Relaxed structures from a DFT study of cyclo[CH2CHCHCHCHCH] adsorbed on Mo/Si-terminated tetragonal MoSi2(110)

They can include metastable forms and reference structures, such as a clean host or a free molecule. Learned potentials proposed many of the starting structures, and made any amorphous part.

A slab (C6H7Mo28Si56), relaxed in rev-vdW-DF2 with the first 42 atoms held:
97
Lattice="12.0174 0 0 -6.0044 10.4182 0 0 0 25" pbc="T T F"
Si 10.746 0.245 6
Mo 8.155 0.744 6
Si 5.564 1.243 6
Si 3.021 1.733 6
Mo 0.43 2.232 6
Si 9.857 2.732 6
Si 7.314 3.222 6
Mo 4.723 3.721 6
Si 2.132 4.22 6
Si -0.411 4.71 6
Mo -3.002 5.209 6
Si 6.424 5.708 6
Si 3.881 6.198 6
Mo 1.29 6.697 6
Si -1.301 7.197 6
Si -3.844 7.686 6
Mo 5.583 8.186 6
Si 2.992 8.685 6
Si 0.449 9.175 6
Mo -2.142 9.674 6
Si -4.733 10.173 6
Mo 0 0 8.274
Si 9.426 0.499 8.274
Si 6.884 0.989 8.274
Mo 4.293 1.488 8.274
Si 1.702 1.988 8.274
Si -0.841 2.477 8.274
Mo 8.585 2.977 8.274
Si 5.994 3.476 8.274
Si 3.451 3.966 8.274
Mo 0.86 4.465 8.274
Si -1.731 4.964 8.274
Si 7.744 5.454 8.274
Mo 5.153 5.953 8.274
Si 2.562 6.452 8.274
Si 0.019 6.942 8.274
Mo -2.572 7.441 8.274
Si 6.854 7.941 8.274
Si 4.312 8.431 8.274
Mo 1.721 8.93 8.274
Si -0.871 9.429 8.274
Si -3.413 9.919 8.274
Mo 8.165 0.75 10.525
Mo 0.435 2.23 10.516
Mo 4.718 3.722 10.518
Mo 9.02 5.196 10.521
Mo 1.291 6.698 10.506
Mo 5.584 8.189 10.517
Mo -2.138 9.678 10.507
Si 10.749 0.245 10.576
Si 5.567 1.252 10.558
Si 3.023 1.732 10.566
Si 9.854 2.725 10.576
Si 7.32 3.238 10.603
Si 2.133 4.222 10.572
Si -0.414 4.711 10.559
Si 6.432 5.706 10.602
Si 3.876 6.202 10.558
Si -1.303 7.198 10.56
Si -3.841 7.673 10.574
Si 2.994 8.682 10.565
Si 0.447 9.175 10.563
Si -4.725 10.168 10.566
Mo 4.305 1.495 12.715
Mo 0.847 4.466 12.716
Mo 5.112 5.965 12.714
Mo -2.562 7.448 12.712
Mo 1.717 8.932 12.714
Mo -5.988 10.412 12.725
Si 9.412 0.463 12.829
Si 6.888 0.988 12.781
Si 1.681 1.994 12.821
Si -0.807 2.48 12.806
Mo 8.591 2.948 12.836
Si 5.983 3.522 12.84
Si 3.462 3.952 12.826
Si -1.778 4.968 12.788
Si 2.53 6.451 12.814
Si 0.035 6.941 12.796
Si 6.843 7.9 12.806
Si 4.33 8.441 12.816
Si -0.89 9.425 12.806
Si -3.379 9.921 12.81
Si 7.728 5.504 13.266
C 7.927 2.564 15.189
C 9.111 3.348 15.16
H 8.014 1.488 15.348
C 7.686 5.394 15.281
H 10.051 2.829 15.372
H -2.16 5.38 15.396
C 6.652 3.186 15.515
C 6.533 4.547 15.605
H 7.573 6.429 15.638
H 5.795 2.54 15.722
C 9.004 4.753 15.711
H 5.567 5.004 15.841
H 9.049 4.696 16.819

A slab (C6H7Mo28Si56), relaxed in rev-vdW-DF2 with the first 42 atoms held:
97
Lattice="12.0174 0 0 -6.0044 10.4182 0 0 0 25" pbc="T T F"
Si 10.746 0.245 6
Mo 8.155 0.744 6
Si 5.564 1.243 6
Si 3.021 1.733 6
Mo 0.43 2.232 6
Si 9.857 2.732 6
Si 7.314 3.222 6
Mo 4.723 3.721 6
Si 2.132 4.22 6
Si -0.411 4.71 6
Mo -3.002 5.209 6
Si 6.424 5.708 6
Si 3.881 6.198 6
Mo 1.29 6.697 6
Si -1.301 7.197 6
Si -3.844 7.686 6
Mo 5.583 8.186 6
Si 2.992 8.685 6
Si 0.449 9.175 6
Mo -2.142 9.674 6
Si -4.733 10.173 6
Mo 0 0 8.274
Si 9.426 0.499 8.274
Si 6.884 0.989 8.274
Mo 4.293 1.488 8.274
Si 1.702 1.988 8.274
Si -0.841 2.477 8.274
Mo 8.585 2.977 8.274
Si 5.994 3.476 8.274
Si 3.451 3.966 8.274
Mo 0.86 4.465 8.274
Si -1.731 4.964 8.274
Si 7.744 5.454 8.274
Mo 5.153 5.953 8.274
Si 2.562 6.452 8.274
Si 0.019 6.942 8.274
Mo -2.572 7.441 8.274
Si 6.854 7.941 8.274
Si 4.312 8.431 8.274
Mo 1.721 8.93 8.274
Si -0.871 9.429 8.274
Si -3.413 9.919 8.274
Mo 8.159 0.748 10.534
Mo 0.433 2.224 10.502
Mo 4.717 3.717 10.498
Mo 1.289 6.694 10.505
Mo 5.582 8.185 10.506
Mo -2.139 9.69 10.493
Si 10.745 0.237 10.556
Si 5.567 1.243 10.552
Si 3.016 1.735 10.555
Si 9.851 2.723 10.591
Si 7.318 3.213 10.592
Si 2.138 4.215 10.554
Si -0.42 4.702 10.571
Mo 9.01 5.184 10.643
Si 6.428 5.7 10.57
Si 3.872 6.198 10.552
Si -1.297 7.205 10.569
Si -3.844 7.699 10.567
Si 2.994 8.673 10.559
Si 0.444 9.168 10.555
Si -4.728 10.171 10.554
Mo 4.301 1.508 12.69
Mo 0.864 4.438 12.679
Mo 5.137 5.943 12.68
Mo -2.552 7.554 12.695
Mo 1.717 8.904 12.699
Mo 6.012 10.417 12.699
Si 9.437 0.428 12.81
Si 6.855 0.935 12.8
Si 1.691 1.983 12.815
Si -0.808 2.465 12.77
Si 5.963 3.483 12.767
Si 3.456 3.96 12.82
Si 2.547 6.425 12.81
Si 0.048 6.96 12.816
Si 6.836 7.976 12.81
Si 4.321 8.412 12.814
Si -0.873 9.462 12.797
Si -3.396 9.973 12.797
Mo 8.556 2.807 12.938
Si -1.633 5.132 13.031
Si 7.71 5.647 13.034
C -1.854 4.639 14.932
C 7.734 5.107 14.935
C 9.86 3.167 14.992
C 7.471 3.627 14.99
H -1.35 2.478 15.261
C 8.539 2.738 15.253
H 6.466 3.285 15.255
H -0.863 4.851 15.378
H 6.894 5.669 15.385
H -2.747 6.535 15.512
H 8.343 1.725 15.608
C -2.956 5.452 15.602
H 9.015 5.205 16.682

A slab (C6H7Mo28Si56), relaxed in rev-vdW-DF2 with the first 42 atoms held:
97
Lattice="12.0174 0 0 -6.0044 10.4182 0 0 0 25" pbc="T T F"
Si 10.746 0.245 6
Mo 8.155 0.744 6
Si 5.564 1.243 6
Si 3.021 1.733 6
Mo 0.43 2.232 6
Si 9.857 2.732 6
Si 7.314 3.222 6
Mo 4.723 3.721 6
Si 2.132 4.22 6
Si -0.411 4.71 6
Mo -3.002 5.209 6
Si 6.424 5.708 6
Si 3.881 6.198 6
Mo 1.29 6.697 6
Si -1.301 7.197 6
Si -3.844 7.686 6
Mo 5.583 8.186 6
Si 2.992 8.685 6
Si 0.449 9.175 6
Mo -2.142 9.674 6
Si -4.733 10.173 6
Mo 0 0 8.274
Si 9.426 0.499 8.274
Si 6.884 0.989 8.274
Mo 4.293 1.488 8.274
Si 1.702 1.988 8.274
Si -0.841 2.477 8.274
Mo 8.585 2.977 8.274
Si 5.994 3.476 8.274
Si 3.451 3.966 8.274
Mo 0.86 4.465 8.274
Si -1.731 4.964 8.274
Si 7.744 5.454 8.274
Mo 5.153 5.953 8.274
Si 2.562 6.452 8.274
Si 0.019 6.942 8.274
Mo -2.572 7.441 8.274
Si 6.854 7.941 8.274
Si 4.312 8.431 8.274
Mo 1.721 8.93 8.274
Si -0.871 9.429 8.274
Si -3.413 9.919 8.274
Mo 8.164 0.751 10.506
Mo 0.433 2.233 10.515
Mo 4.725 3.71 10.525
Mo -3.001 5.21 10.511
Mo 1.285 6.696 10.521
Mo 5.575 8.183 10.507
Si 0.469 9.173 10.526
Si -4.754 10.173 10.545
Si 10.733 0.249 10.556
Si 5.586 1.256 10.563
Si 3.024 1.733 10.598
Si 9.865 2.74 10.562
Si 7.316 3.229 10.569
Si 2.135 4.216 10.577
Si -0.407 4.71 10.57
Si 6.427 5.707 10.565
Si 3.876 6.192 10.562
Si -1.301 7.191 10.592
Si -3.851 7.677 10.575
Si 2.999 8.681 10.563
Mo -2.151 9.687 10.591
Mo 8.606 3 12.709
Mo 0.866 4.456 12.73
Mo 5.141 5.939 12.706
Mo 1.733 8.94 12.696
Si -0.754 9.45 12.743
Mo 5.974 10.412 12.694
Si 9.405 0.517 12.835
Si 6.97 1.007 12.808
Mo 4.333 1.468 12.807
Si 1.654 1.974 12.842
Si -0.823 2.468 12.822
Si 5.978 3.508 12.829
Si 3.494 3.932 12.843
Si -1.744 4.994 12.808
Si 7.767 5.452 12.83
Si 2.538 6.462 12.817
Mo -2.587 7.427 12.754
Si 6.781 7.921 12.8
Si 4.317 8.412 12.828
Si 0.045 6.944 12.878
Si -3.558 9.911 12.851
H -2.472 8.251 14.644
C -2.808 9.357 14.571
C -1.565 10.234 14.602
C 4.22 1.21 15.039
H -0.647 9.799 15.052
H 5.097 1.716 15.458
H -4.744 9.071 15.509
C 2.958 1.53 15.704
C -3.781 9.563 15.739
C 2.021 0.609 16.017
H 2.791 2.581 15.961
H 1.102 0.914 16.524
H -3.399 9.056 16.65

A slab (C6H7Mo28Si56), relaxed in rev-vdW-DF2 with the first 42 atoms held:
97
Lattice="12.0174 0 0 -6.0044 10.4182 0 0 0 25" pbc="T T F"
Si 10.746 0.245 6
Mo 8.155 0.744 6
Si 5.564 1.243 6
Si 3.021 1.733 6
Mo 0.43 2.232 6
Si 9.857 2.732 6
Si 7.314 3.222 6
Mo 4.723 3.721 6
Si 2.132 4.22 6
Si -0.411 4.71 6
Mo -3.002 5.209 6
Si 6.424 5.708 6
Si 3.881 6.198 6
Mo 1.29 6.697 6
Si -1.301 7.197 6
Si -3.844 7.686 6
Mo 5.583 8.186 6
Si 2.992 8.685 6
Si 0.449 9.175 6
Mo -2.142 9.674 6
Si -4.733 10.173 6
Mo 0 0 8.274
Si 9.426 0.499 8.274
Si 6.884 0.989 8.274
Mo 4.293 1.488 8.274
Si 1.702 1.988 8.274
Si -0.841 2.477 8.274
Mo 8.585 2.977 8.274
Si 5.994 3.476 8.274
Si 3.451 3.966 8.274
Mo 0.86 4.465 8.274
Si -1.731 4.964 8.274
Si 7.744 5.454 8.274
Mo 5.153 5.953 8.274
Si 2.562 6.452 8.274
Si 0.019 6.942 8.274
Mo -2.572 7.441 8.274
Si 6.854 7.941 8.274
Si 4.312 8.431 8.274
Mo 1.721 8.93 8.274
Si -0.871 9.429 8.274
Si -3.413 9.919 8.274
Mo 8.151 0.743 10.504
Mo 4.72 3.716 10.508
Mo 9.015 5.207 10.504
Si 3.874 6.193 10.55
Mo 1.291 6.715 10.497
Mo 5.585 8.186 10.529
Si 2.991 8.685 10.55
Mo -2.143 9.666 10.505
Si 10.74 0.234 10.601
Si 5.573 1.237 10.553
Si 3.025 1.724 10.56
Si 9.854 2.728 10.557
Si 7.307 3.221 10.557
Si 2.138 4.234 10.578
Si -0.408 4.728 10.569
Si 6.427 5.696 10.555
Si -1.298 7.196 10.556
Si -3.847 7.679 10.558
Si 0.444 9.177 10.556
Si -4.742 10.162 10.594
Mo 0.432 2.212 10.657
Mo 4.308 1.458 12.683
Mo 8.581 2.974 12.688
Mo 0.873 4.578 12.707
Mo 5.148 5.919 12.69
Mo -2.578 7.444 12.703
Mo 1.727 8.949 12.691
Si 9.399 0.493 12.82
Si 6.901 0.992 12.82
Si 5.987 3.447 12.809
Si 3.494 3.986 12.84
Si -1.757 4.987 12.792
Si 7.751 5.44 12.812
Si 2.56 6.469 12.796
Si 0.025 6.988 12.801
Si 6.852 7.857 12.812
Si 4.27 8.35 12.788
Si -0.879 9.418 12.817
Si -3.386 9.91 12.775
Si 1.868 2.128 12.947
Si -0.886 2.55 12.903
Mo 5.937 10.23 12.93
C -0.231 2.523 14.75
C 1.164 1.882 14.769
C 1.174 0.403 14.959
C 10.771 0.278 15.099
H -0.164 3.559 15.146
C 6.034 10.062 15.233
H -3.86 10.368 15.186
H 9.716 2.166 15.31
H 3.891 10.087 15.349
C 10.718 1.737 15.511
H 1.85 2.386 15.478
H 6.125 9.023 15.553
H 10.873 1.799 16.607

A slab (C6H7Mo28Si56), relaxed in rev-vdW-DF2 with the first 42 atoms held:
97
Lattice="12.0174 0 0 -6.0044 10.4182 0 0 0 25" pbc="T T F"
Si 10.746 0.245 6
Mo 8.155 0.744 6
Si 5.564 1.243 6
Si 3.021 1.733 6
Mo 0.43 2.232 6
Si 9.857 2.732 6
Si 7.314 3.222 6
Mo 4.723 3.721 6
Si 2.132 4.22 6
Si -0.411 4.71 6
Mo -3.002 5.209 6
Si 6.424 5.708 6
Si 3.881 6.198 6
Mo 1.29 6.697 6
Si -1.301 7.197 6
Si -3.844 7.686 6
Mo 5.583 8.186 6
Si 2.992 8.685 6
Si 0.449 9.175 6
Mo -2.142 9.674 6
Si -4.733 10.173 6
Mo 0 0 8.274
Si 9.426 0.499 8.274
Si 6.884 0.989 8.274
Mo 4.293 1.488 8.274
Si 1.702 1.988 8.274
Si -0.841 2.477 8.274
Mo 8.585 2.977 8.274
Si 5.994 3.476 8.274
Si 3.451 3.966 8.274
Mo 0.86 4.465 8.274
Si -1.731 4.964 8.274
Si 7.744 5.454 8.274
Mo 5.153 5.953 8.274
Si 2.562 6.452 8.274
Si 0.019 6.942 8.274
Mo -2.572 7.441 8.274
Si 6.854 7.941 8.274
Si 4.312 8.431 8.274
Mo 1.721 8.93 8.274
Si -0.871 9.429 8.274
Si -3.413 9.919 8.274
Mo 8.141 0.752 10.507
Si 3.038 1.72 10.535
Si 7.291 3.232 10.547
Mo 4.706 3.722 10.514
Mo -3.007 5.218 10.496
Mo 1.292 6.7 10.508
Mo 5.588 8.191 10.519
Mo -2.134 9.666 10.505
Si 10.734 0.246 10.636
Si 5.578 1.241 10.566
Mo 0.415 2.204 10.605
Si 9.828 2.727 10.556
Si 2.131 4.225 10.584
Si -0.413 4.717 10.568
Si 6.418 5.708 10.564
Si 3.876 6.205 10.557
Si -1.287 7.195 10.562
Si -3.842 7.684 10.562
Si 2.993 8.704 10.561
Si 0.458 9.176 10.57
Si -4.724 10.143 10.567
Mo 4.309 1.47 12.702
Si 1.816 2.004 12.746
Mo 8.539 3.025 12.678
Mo 0.852 4.5 12.728
Mo 5.14 5.978 12.71
Mo -2.56 7.429 12.705
Mo 1.757 8.938 12.717
Si 6.941 1.004 12.847
Si 5.953 3.478 12.811
Si -1.771 4.986 12.769
Si 7.752 5.473 12.806
Si 2.543 6.437 12.798
Si 0.064 6.97 12.826
Si 6.848 7.886 12.809
Si 4.325 8.471 12.77
Si -0.871 9.417 12.815
Si -3.331 9.89 12.803
Si -0.983 2.508 12.853
Si 3.483 3.972 12.875
Mo -5.899 10.397 12.851
Si 9.335 0.586 13.297
C 0.787 1.462 14.687
C -0.33 2.482 14.708
C 0.497 0.098 15.091
H 1.777 1.791 15.053
H 0.03 3.469 15.084
C 5.18 10.065 15.138
C 10.038 0.599 15.16
H -4.691 9.87 15.422
H 9.654 2.726 15.465
H 5.008 9.034 15.457
C 10.492 2.01 15.563
H 9.234 0.243 15.824
H 10.797 2.001 16.629
